Relaxed structures from a DFT study of Cl in place of one Ru atom 4.2 Å below the Ru/Si-terminated CsCl-type RuSi(110) surface

They can include metastable forms, forms that only their symmetry keeps from distorting, and reference structures, such as a clean host or a free molecule. Many lattices were held, and may come from another functional. Learned potentials proposed many of the starting structures, and made any amorphous part.

A slab (1 Cl, 35 Ru and 36 Si atoms), relaxed in rev-vdW-DF2 with the first 24 atoms held:
72
Lattice="8.7915 0 0 -2.9305 8.2887 0 0 0 23.9" pbc="T T F"
Ru 4.396 0 5.5
Si 1.954 0.691 5.5
Ru -0.488 1.381 5.5
Si 5.861 2.072 5.5
Ru 3.419 2.763 5.5
Si 0.977 3.454 5.5
Ru -1.465 4.144 5.5
Si 4.884 4.835 5.5
Ru 2.442 5.526 5.5
Si 0 6.216 5.5
Ru -2.442 6.907 5.5
Si 3.907 7.598 5.5
Si 0 0 7.572
Ru 6.349 0.691 7.572
Si 3.907 1.381 7.572
Ru 1.465 2.072 7.572
Si -0.977 2.763 7.572
Ru 5.373 3.454 7.572
Si 2.93 4.144 7.572
Ru 0.488 4.835 7.572
Si -1.954 5.526 7.572
Ru 4.396 6.216 7.572
Si 1.954 6.907 7.572
Ru -0.489 7.598 7.572
Ru 4.399 0 9.633
Si 1.956 0.699 9.648
Ru 8.297 1.376 9.628
Si 5.858 2.072 9.64
Ru 3.428 2.765 9.623
Si 0.981 3.449 9.648
Ru 7.318 4.14 9.632
Si 4.878 4.834 9.641
Ru 2.446 5.528 9.632
Ru -2.441 6.905 9.638
Si 3.908 7.598 9.64
Si 0.002 6.219 9.657
Si 0.024 0.01 11.72
Ru 6.358 0.693 11.709
Si 3.891 1.381 11.727
Ru 1.474 2.075 11.667
Si -0.962 2.77 11.718
Ru 5.349 3.444 11.715
Si 2.912 4.133 11.736
Ru 0.482 4.83 11.687
Si -1.951 5.533 11.707
Ru 4.393 6.216 11.716
Si 1.952 6.902 11.721
Ru -0.47 7.601 11.71
Ru -0.416 1.411 13.724
Ru -1.471 4.159 13.715
Ru 2.399 5.517 13.744
Ru -2.416 6.935 13.736
Ru 4.406 0.018 13.757
Si 5.873 2.058 13.809
Ru 3.322 2.748 13.786
Si 4.915 4.845 13.8
Si -0.009 6.226 13.821
Si 3.907 7.587 13.811
Si 0.974 3.409 13.936
Si 1.936 0.749 13.981
Ru 5.325 3.403 15.729
Ru 4.388 6.2 15.734
Ru 6.488 0.697 15.753
Si 7.735 2.81 15.81
Ru 0.383 4.794 15.785
Ru -0.449 7.59 15.791
Si 4.024 1.271 15.915
Si 3.025 4.191 15.854
Si 2.005 6.942 15.947
Si -2.868 8.205 15.907
Si 6.787 5.494 15.988
Cl 1.803 3.795 17.644

A slab (1 Cl, 35 Ru and 36 Si atoms), relaxed in rev-vdW-DF2 with the first 24 atoms held:
72
Lattice="8.7915 0 0 -2.9305 8.2887 0 0 0 23.9" pbc="T T F"
Ru 4.396 0 5.5
Si 1.954 0.691 5.5
Ru -0.488 1.381 5.5
Si 5.861 2.072 5.5
Ru 3.419 2.763 5.5
Si 0.977 3.454 5.5
Ru -1.465 4.144 5.5
Si 4.884 4.835 5.5
Ru 2.442 5.526 5.5
Si 0 6.216 5.5
Ru -2.442 6.907 5.5
Si 3.907 7.598 5.5
Si 0 0 7.572
Ru 6.349 0.691 7.572
Si 3.907 1.381 7.572
Ru 1.465 2.072 7.572
Si -0.977 2.763 7.572
Ru 5.373 3.454 7.572
Si 2.93 4.144 7.572
Ru 0.488 4.835 7.572
Si -1.954 5.526 7.572
Ru 4.396 6.216 7.572
Si 1.954 6.907 7.572
Ru -0.489 7.598 7.572
Ru 4.398 0.003 9.633
Si 1.955 0.697 9.65
Ru 8.294 1.38 9.633
Si 5.859 2.07 9.642
Ru 3.43 2.767 9.628
Si 0.982 3.448 9.647
Ru 7.314 4.141 9.635
Si 4.878 4.834 9.64
Ru 2.441 5.528 9.626
Ru -2.44 6.909 9.635
Si 3.908 7.597 9.639
Si 0.003 6.215 9.655
Si 0.015 0.001 11.726
Ru 6.35 0.69 11.719
Si 3.895 1.374 11.734
Ru 1.479 2.074 11.672
Si -0.95 2.768 11.72
Ru 5.353 3.443 11.729
Si 2.913 4.131 11.725
Ru 0.483 4.838 11.686
Si -1.951 5.519 11.706
Ru 4.388 6.211 11.696
Si 1.948 6.909 11.716
Ru -0.479 7.604 11.706
Ru -0.408 1.397 13.729
Ru -1.435 4.134 13.727
Ru 2.417 5.499 13.721
Ru -2.433 6.89 13.71
Si 5.897 2.087 13.81
Ru 3.341 2.708 13.805
Si 4.89 4.855 13.798
Si 0 6.2 13.811
Si 3.892 7.594 13.812
Ru 1.458 8.283 13.781
Si 1.93 0.712 13.943
Si 0.99 3.387 13.978
Ru 5.331 3.509 15.729
Ru 4.365 6.221 15.738
Ru 6.441 0.739 15.752
Ru 0.485 4.855 15.789
Ru -0.582 7.536 15.787
Si 5.84 8.192 15.811
Si 4.106 1.43 15.861
Si 7.754 2.872 15.91
Si 2.89 4.212 15.859
Si 1.992 6.945 15.947
Si 6.795 5.522 16.032
Cl 2.827 0.971 17.586

A slab (1 Cl, 35 Ru and 36 Si atoms), relaxed in rev-vdW-DF2 with the first 24 atoms held:
72
Lattice="8.7915 0 0 -2.9305 8.2887 0 0 0 23.9" pbc="T T F"
Ru 4.396 0 5.5
Si 1.954 0.691 5.5
Ru -0.488 1.381 5.5
Si 5.861 2.072 5.5
Ru 3.419 2.763 5.5
Si 0.977 3.454 5.5
Ru -1.465 4.144 5.5
Si 4.884 4.835 5.5
Ru 2.442 5.526 5.5
Si 0 6.216 5.5
Ru -2.442 6.907 5.5
Si 3.907 7.598 5.5
Si 0 0 7.572
Ru 6.349 0.691 7.572
Si 3.907 1.381 7.572
Ru 1.465 2.072 7.572
Si -0.977 2.763 7.572
Ru 5.373 3.454 7.572
Si 2.93 4.144 7.572
Ru 0.488 4.835 7.572
Si -1.954 5.526 7.572
Ru 4.396 6.216 7.572
Si 1.954 6.907 7.572
Ru -0.489 7.598 7.572
Ru 4.402 0.005 9.623
Si 1.951 0.69 9.643
Ru 8.295 1.383 9.626
Si 5.872 2.07 9.636
Ru 3.423 2.768 9.623
Si 0.971 3.445 9.64
Ru 7.325 4.143 9.644
Si 4.89 4.845 9.636
Ru 2.439 5.528 9.63
Si -0.011 6.223 9.638
Ru 6.349 6.901 9.628
Si 3.913 7.599 9.642
Si 0.008 0.004 11.682
Ru 6.351 0.697 11.704
Si 3.887 1.367 11.705
Ru 1.456 2.076 11.672
Ru 5.376 3.454 11.713
Si 2.93 4.145 11.715
Ru 0.474 4.834 11.714
Ru 4.401 6.219 11.697
Si 1.965 6.921 11.707
Ru -0.488 7.597 11.684
Si -1.003 2.845 11.82
Si -1.921 5.444 11.814
Ru -0.461 1.378 13.708
Ru 3.385 2.744 13.71
Ru 2.44 5.524 13.715
Ru -2.414 6.897 13.703
Ru 1.45 8.276 13.726
Si 1.973 0.693 13.827
Si 5.887 2.121 13.772
Si 0.907 3.471 13.792
Si 4.97 4.829 13.781
Si -0.027 6.166 13.82
Si 3.894 7.587 13.795
Ru 6.36 0.712 15.713
Si 7.76 2.808 15.742
Ru 5.401 3.464 15.697
Ru 4.425 6.235 15.724
Ru 1.481 2.146 15.77
Si 3.007 4.177 15.796
Ru 0.547 4.81 15.757
Si -1.921 5.468 15.759
Ru -0.513 7.585 15.757
Si -0.006 0.03 15.897
Si 3.911 1.365 15.888
Si 1.985 6.951 15.898
Cl 0.386 3.249 17.857

A slab (1 Cl, 35 Ru and 36 Si atoms), relaxed in rev-vdW-DF2 with the first 24 atoms held:
72
Lattice="8.7915 0 0 -2.9305 8.2887 0 0 0 23.9" pbc="T T F"
Ru 4.396 0 5.5
Si 1.954 0.691 5.5
Ru -0.488 1.381 5.5
Si 5.861 2.072 5.5
Ru 3.419 2.763 5.5
Si 0.977 3.454 5.5
Ru -1.465 4.144 5.5
Si 4.884 4.835 5.5
Ru 2.442 5.526 5.5
Si 0 6.216 5.5
Ru -2.442 6.907 5.5
Si 3.907 7.598 5.5
Si 0 0 7.572
Ru 6.349 0.691 7.572
Si 3.907 1.381 7.572
Ru 1.465 2.072 7.572
Si -0.977 2.763 7.572
Ru 5.373 3.454 7.572
Si 2.93 4.144 7.572
Ru 0.488 4.835 7.572
Si -1.954 5.526 7.572
Ru 4.396 6.216 7.572
Si 1.954 6.907 7.572
Ru -0.489 7.598 7.572
Si 1.951 0.688 9.645
Ru -0.488 1.384 9.627
Si 5.87 2.067 9.642
Ru 3.43 2.767 9.628
Si 0.973 3.443 9.636
Ru 7.326 4.142 9.641
Si 4.891 4.841 9.64
Ru 2.439 5.523 9.623
Si -0.011 6.218 9.638
Ru -2.438 6.902 9.628
Si 3.909 7.595 9.647
Ru 1.456 8.286 9.619
Si 8.785 0.001 11.686
Ru 6.336 0.686 11.676
Si 3.895 1.37 11.715
Ru 1.477 2.08 11.683
Ru 5.397 3.454 11.724
Si 2.932 4.142 11.717
Ru 0.48 4.831 11.709
Ru 4.404 6.211 11.685
Si 1.969 6.918 11.708
Ru -0.491 7.589 11.698
Si -0.999 2.832 11.81
Si 6.863 5.444 11.798
Ru 4.398 0.001 13.725
Ru 8.307 1.347 13.653
Ru 3.429 2.772 13.723
Ru 2.459 5.526 13.717
Ru 6.353 6.856 13.706
Si 1.959 0.693 13.796
Si 5.906 2.122 13.812
Si 0.891 3.456 13.783
Si 4.94 4.797 13.837
Si -0.034 6.161 13.787
Si 3.895 7.573 13.8
Ru 6.407 0.701 15.709
Ru 1.403 2.076 15.719
Ru 0.44 4.815 15.706
Si 6.834 5.456 15.734
Ru -0.501 7.583 15.729
Si 3.827 1.334 15.837
Ru 5.3 3.361 15.8
Ru 4.412 6.211 15.75
Si 0.004 0.001 15.913
Si 2.885 4.152 15.867
Si 1.954 6.894 15.902
Si 7.796 2.808 16.046
Cl 6.479 2.982 18.006

A slab (1 Cl, 35 Ru and 36 Si atoms), relaxed in rev-vdW-DF2 with the first 24 atoms held:
72
Lattice="8.7915 0 0 -2.9305 8.2887 0 0 0 23.9" pbc="T T F"
Ru 4.396 0 5.5
Si 1.954 0.691 5.5
Ru -0.488 1.381 5.5
Si 5.861 2.072 5.5
Ru 3.419 2.763 5.5
Si 0.977 3.454 5.5
Ru -1.465 4.144 5.5
Si 4.884 4.835 5.5
Ru 2.442 5.526 5.5
Si 0 6.216 5.5
Ru -2.442 6.907 5.5
Si 3.907 7.598 5.5
Si 0 0 7.572
Ru 6.349 0.691 7.572
Si 3.907 1.381 7.572
Ru 1.465 2.072 7.572
Si -0.977 2.763 7.572
Ru 5.373 3.454 7.572
Si 2.93 4.144 7.572
Ru 0.488 4.835 7.572
Si -1.954 5.526 7.572
Ru 4.396 6.216 7.572
Si 1.954 6.907 7.572
Ru -0.489 7.598 7.572
Ru 4.398 0.003 9.643
Ru 8.291 1.382 9.631
Si 5.872 2.075 9.639
Ru 3.43 2.771 9.636
Ru 7.314 4.136 9.635
Si 4.873 4.832 9.639
Ru 2.455 5.525 9.631
Ru 6.347 6.903 9.644
Si 3.907 7.598 9.638
Si 1.968 0.643 9.705
Si 0.977 3.453 9.656
Si -0.014 6.263 9.705
Si 8.709 0.048 11.701
Ru 6.347 0.7 11.731
Si 3.924 1.46 11.698
Ru 1.458 2.085 11.669
Ru 5.373 3.453 11.745
Ru 0.496 4.82 11.668
Si 6.821 5.447 11.698
Ru 4.399 6.207 11.73
Si 2.037 6.859 11.701
Si -0.962 2.766 11.75
Si 2.916 4.14 11.75
Cl -0.488 7.597 12.449
Ru 4.408 0.005 13.757
Ru -0.457 1.394 13.793
Ru 3.381 2.753 13.785
Ru -1.428 4.155 13.785
Ru 2.41 5.515 13.791
Ru 6.337 6.903 13.758
Si 3.907 7.598 13.845
Si 5.839 2.063 13.856
Si 0.977 3.454 13.933
Si 4.906 4.845 13.856
Si 1.899 0.852 14.099
Si 0.055 6.055 14.1
Ru 6.336 0.681 15.779
Ru 5.372 3.454 15.783
Ru 4.408 6.227 15.779
Ru -0.488 7.598 15.871
Si 8.779 0.009 16.036
Si 3.916 1.389 16.036
Ru 1.453 2.115 15.953
Si 7.783 2.745 16.024
Si 2.961 4.163 16.024
Ru 0.501 4.791 15.953
Si 6.828 5.519 16.036
Si 1.966 6.898 16.037

A slab (1 Cl, 35 Ru and 36 Si atoms), relaxed in rev-vdW-DF2 with the first 24 atoms held:
72
Lattice="8.7915 0 0 -2.9305 8.2887 0 0 0 23.9" pbc="T T F"
Ru 4.396 0 5.5
Si 1.954 0.691 5.5
Ru -0.488 1.381 5.5
Si 5.861 2.072 5.5
Ru 3.419 2.763 5.5
Si 0.977 3.454 5.5
Ru -1.465 4.144 5.5
Si 4.884 4.835 5.5
Ru 2.442 5.526 5.5
Si 0 6.216 5.5
Ru -2.442 6.907 5.5
Si 3.907 7.598 5.5
Si 0 0 7.572
Ru 6.349 0.691 7.572
Si 3.907 1.381 7.572
Ru 1.465 2.072 7.572
Si -0.977 2.763 7.572
Ru 5.373 3.454 7.572
Si 2.93 4.144 7.572
Ru 0.488 4.835 7.572
Si -1.954 5.526 7.572
Ru 4.396 6.216 7.572
Si 1.954 6.907 7.572
Ru -0.489 7.598 7.572
Si 1.942 0.696 9.561
Si 5.878 2.087 9.636
Ru 3.422 2.76 9.649
Ru 7.325 4.142 9.645
Ru 2.446 5.506 9.634
Si 3.898 7.595 9.643
Ru 1.489 8.274 9.609
Ru 8.293 1.374 9.657
Si 0.964 3.453 9.667
Si 4.882 4.846 9.651
Si -0.017 6.259 9.735
Ru 6.347 6.903 9.653
Ru 6.315 0.721 11.744
Si 4.037 1.589 11.711
Ru 1.451 2.065 11.714
Ru 5.392 3.528 11.734
Ru 0.481 4.807 11.715
Si -1.881 5.616 11.747
Ru 4.365 6.225 11.717
Si 2 6.845 11.706
Si -0.973 2.767 11.755
Si 2.909 4.153 11.758
Si 5.733 8.269 11.751
Cl -0.37 8.118 12.138
Ru 4.362 0.006 13.784
Ru -0.485 1.378 13.787
Ru 3.38 2.782 13.786
Ru 7.311 4.12 13.783
Ru 2.399 5.534 13.786
Ru 6.274 6.849 13.79
Si 5.823 2.103 13.879
Si 0.937 3.481 13.927
Si 4.85 4.875 13.893
Si 3.86 7.6 13.885
Si -0.045 6.13 13.981
Si 1.847 0.849 14.124
Ru 6.294 0.732 15.791
Ru 5.31 3.486 15.815
Ru -0.558 7.636 15.847
Ru 1.413 2.176 15.942
Ru 0.428 4.86 15.892
Ru 4.301 6.244 15.854
Si 8.722 0.028 16.043
Si 7.743 2.804 16.022
Si 6.763 5.558 16.01
Si 1.89 6.957 15.998
Si 3.863 1.403 16.058
Si 2.883 4.21 16.079
